Relaxed surfaces of Na2GeTeO6 (R3)

Miller indices refer to the conventional cell with roughly a = 5.1 Å, c = 15.8 Å. A slab's termination, or an adsorbate's site, needn't be the most stable one. Unless it was free, the lattice is the bulk crystal's, which may come from another functional.

A (0001) slab (3 Ge, 6 Na, 18 O and 3 Te atoms), relaxed in r2SCAN with the first 12 atoms held:
30
Lattice="5.1089 0 0 -2.5545 4.4244 0 0 0 29.9144" pbc="T T F"
Na 0 0 11.906
Na 0 2.95 12.709
O 1.557 0.22 13.891
O 4.14 1.238 13.891
O 1.967 2.966 13.891
Ge 2.554 1.475 14.892
Te 0 0 15.043
O 3.494 0.249 16.061
O 1.023 1.274 16.061
O 3.146 2.901 16.061
Na 0 2.95 17.205
Na 2.554 1.475 18.008
Na 0 0 7.659
O -0.989 1.723 8.577
O 1.557 2.706 8.577
O -0.568 4.42 8.577
Ge 0 2.95 9.614
Te 2.554 1.475 9.694
O 0.945 1.711 10.743
O -1.546 2.75 10.743
O 0.6 4.388 10.743
O -0.595 1.48 19.199
O 1.571 3.169 19.199
O -0.975 4.2 19.199
Ge 0 0 20.249
Te 0 2.95 20.322
O 0.569 1.445 21.373
O -1.588 3.209 21.373
O 1.019 4.195 21.373
Na 2.554 1.475 22.294
